Relaxed structures: Hf2InN

In Hf2InN, every N atom was replaced by O or P. Each began in the structure of Hf2InN, and the atoms and the lattice relaxed within its symmetry.

Hf2InN (P63/mmc), relaxed in r2SCAN (VASP):
{"group": "P6_3/mmc", "cell": {"a": 3.228, "c": 14.751}, "sites": [["Hf", "4f", "1/3", "2/3", 0.5843], ["In", "2c", "1/3", "2/3", 0.25], ["N", "2a", 0, 0, 0]]}

Hf2InN (P63/mmc), relaxed in PBEsol (VASP):
{"group": "P6_3/mmc", "cell": {"a": 3.208, "c": 14.671}, "sites": [["Hf", "4f", "1/3", "2/3", 0.5842], ["In", "2c", "1/3", "2/3", 0.25], ["N", "2a", 0, 0, 0]]}

Hf2InN (P63/mmc), relaxed in mBEEF (VASP):
{"group": "P6_3/mmc", "cell": {"a": 3.204, "c": 14.706}, "sites": [["Hf", "4f", "1/3", "2/3", 0.5841], ["In", "2c", "1/3", "2/3", 0.25], ["N", "2a", 0, 0, 0]]}

Hf2InO (P63/mmc), relaxed in PBEsol (VASP):
{"group": "P6_3/mmc", "cell": {"a": 3.127, "c": 15.334}, "sites": [["Hf", "4f", "1/3", "2/3", 0.59], ["In", "2c", "1/3", "2/3", 0.25], ["O", "2a", 0, 0, 0]]}

Hf2InO (P63/mmc), relaxed in mBEEF (VASP):
{"group": "P6_3/mmc", "cell": {"a": 3.073, "c": 15.927}, "sites": [["Hf", "4f", "1/3", "2/3", 0.5928], ["In", "2c", "1/3", "2/3", 0.25], ["O", "2a", 0, 0, 0]]}

Hf2InP (P63/mmc), relaxed in PBEsol (VASP):
{"group": "P6_3/mmc", "cell": {"a": 3.516, "c": 14.983}, "sites": [["Hf", "4f", "1/3", "2/3", 0.597], ["In", "2c", "1/3", "2/3", 0.25], ["P", "2a", 0, 0, 0]]}

Hf2InP (P63/mmc), relaxed in mBEEF (VASP):
{"group": "P6_3/mmc", "cell": {"a": 3.523, "c": 14.966}, "sites": [["Hf", "4f", "1/3", "2/3", 0.5963], ["In", "2c", "1/3", "2/3", 0.25], ["P", "2a", 0, 0, 0]]}
